Relaxed structures from a DFT study of Cl substituting for Ti at the (101) twin boundary in C54 TiSi2

They can include metastable forms and reference structures, such as a clean host or a free molecule. Learned potentials proposed many of the starting structures, and made any amorphous part.

A bicrystal and its third vector (ClSi112Ti55), relaxed in r2SCAN:
168
Lattice="8.228 4.885 0.011 -8.228 4.885 -0.005 0.0281 0.0179 29.0062" pbc="T T T"
Si -6.571 5.114 -0.005
Ti 1.039 1.703 1.986
Ti -5.151 4.144 1.972
Si 0.29 4.14 2.039
Ti 3.074 4.144 1.989
Si -4.404 6.582 2.031
Ti 1.038 6.585 1.985
Si 3.824 6.583 2.038
Si 0.288 9.026 2.04
Si -1.758 1.71 2.057
Si -2.357 4.151 2.058
Si 5.875 4.153 2.068
Si -1.759 6.594 2.064
Si -0.305 0.541 4.122
Si -3.809 2.984 4.117
Ti -1.03 2.981 4.124
Si 1.757 2.964 4.106
Si 4.425 2.981 4.125
Si -5.87 5.404 4.098
Ti -3.084 5.424 4.131
Si -0.312 5.423 4.122
Si 2.354 5.404 4.102
Ti 5.142 5.424 4.133
Ti -1.03 7.865 4.129
Si 1.757 7.85 4.098
Si -2.366 1.822 6.193
Si 0.301 1.812 6.196
Si -4.406 4.247 6.182
Si 3.804 4.248 6.188
Si -1.752 4.262 6.205
Ti 1.024 4.253 6.195
Si 6.468 4.266 6.194
Ti -5.132 6.694 6.183
Si -2.359 6.703 6.208
Si 0.323 6.688 6.178
Ti 3.081 6.691 6.186
Ti 1.033 9.134 6.185
Si 4.354 5.537 8.241
Si -6.376 5.616 8.191
Si -0.378 7.945 8.186
Ti -1.042 0.652 8.27
Ti -3.09 3.067 8.289
Si -0.303 3.088 8.282
Si 2.357 3.123 8.273
Ti 5.145 3.089 8.323
Si -3.783 5.517 8.289
Ti -1.035 5.513 8.305
Si 1.724 5.549 8.287
Si 2.383 7.975 8.266
Si 0.593 9.306 9.907
Si 5.623 4.585 10.244
Si -1.97 6.638 10.342
Si -1.671 1.9 10.415
Ti 1.023 1.917 10.37
Si -2.346 4.264 10.391
Ti -5.121 4.352 10.368
Si 0.257 4.36 10.402
Ti 3.015 4.364 10.386
Si -4.448 6.832 10.391
Ti 1.029 6.818 10.397
Si 3.809 6.78 10.389
Cl -0.694 8.274 11.506
Si -5.941 5.62 12.432
Si -3.779 3.203 12.478
Ti -1.038 3.201 12.525
Si 1.746 3.195 12.469
Si 4.368 3.212 12.506
Ti -3.072 5.627 12.494
Si -0.35 5.637 12.52
Si 2.318 5.624 12.483
Si 1.967 8.051 12.528
Ti 5.144 5.673 12.573
Si -0.278 0.821 12.678
Si 6.619 4.57 14.412
Si -2.362 7.12 14.441
Ti 3.089 2.029 14.51
Si -2.386 2.252 14.533
Ti -7.119 4.516 14.545
Si -4.47 4.485 14.514
Ti 1.066 4.516 14.543
Si 3.726 4.471 14.534
Si -1.624 4.693 14.501
Ti 3.143 6.911 14.528
Si 0.46 6.963 14.512
Si 0.452 2.09 14.589
Ti -0.983 3.241 16.51
Si 4.463 3.213 16.543
Ti -3.018 5.668 16.5
Ti 5.204 5.658 16.484
Ti -0.998 8.115 16.473
Si -0.263 0.784 16.557
Si -3.761 3.226 16.556
Si 1.816 3.223 16.605
Si -5.819 5.663 16.599
Si -0.231 5.687 16.57
Si 2.402 5.659 16.604
Si 1.816 8.099 16.598
Si -1.702 1.967 18.611
Ti -5.086 4.383 18.649
Si -2.302 4.415 18.615
Si 5.924 4.412 18.615
Si -4.361 6.824 18.648
Si -1.7 6.86 18.613
Ti 1.081 1.943 18.66
Si 0.362 4.388 18.661
Ti 3.145 4.383 18.656
Ti 1.092 6.828 18.667
Si 3.867 6.822 18.652
Si 0.366 9.269 18.659
Ti -0.974 0.681 20.692
Ti -3.032 3.123 20.694
Si -0.257 3.122 20.718
Si 2.419 3.104 20.735
Ti 5.199 3.124 20.703
Si -6.423 5.547 20.73
Si 1.807 5.546 20.739
Si -3.748 5.565 20.722
Ti -0.972 5.569 20.7
Si 4.482 5.564 20.726
Si -0.255 8.009 20.72
Si 2.419 7.989 20.736
Si 0.366 1.84 22.799
Si -2.307 1.856 22.781
Ti -7.144 4.28 22.813
Si -4.368 4.282 22.789
Si -1.696 4.299 22.781
Ti 1.085 4.279 22.823
Si 3.859 4.282 22.799
Si 6.533 4.3 22.792
Ti -5.086 6.723 22.818
Si -2.307 6.742 22.787
Si 0.367 6.724 22.8
Ti 3.143 6.723 22.824
Si -0.253 0.578 24.858
Si -3.751 3.021 24.858
Ti -0.975 3.018 24.859
Si 1.813 2.991 24.903
Si 4.477 3.02 24.868
Si -5.817 5.434 24.898
Si 2.412 5.433 24.903
Ti -3.029 5.461 24.864
Si -0.252 5.463 24.863
Ti 5.2 5.46 24.869
Ti -0.975 7.904 24.864
Si 1.813 7.875 24.904
Si -1.701 1.745 26.924
Si -2.301 4.187 26.924
Si 5.927 4.187 26.935
Si -1.701 6.629 26.93
Ti 1.094 1.736 27.021
Ti -5.096 4.179 27.01
Si 0.346 4.177 26.963
Ti 3.132 4.179 27.02
Si -4.348 6.62 26.958
Ti 1.094 6.621 27.021
Si 3.88 6.619 26.964
Si 0.344 9.061 26.963
Si 2.484 2.691 29.006
Ti -3.042 2.891 28.995
Si -0.381 2.893 28.992
Si 1.688 5.132 29.006
Si -3.676 5.335 28.998
Ti -1.016 5.334 29.001
Si 4.551 5.335 29.005
Ti 7.211 5.333 29.006
Si 2.482 7.575 29.005
Ti -3.041 7.776 29.001
Si -0.381 7.778 28.999
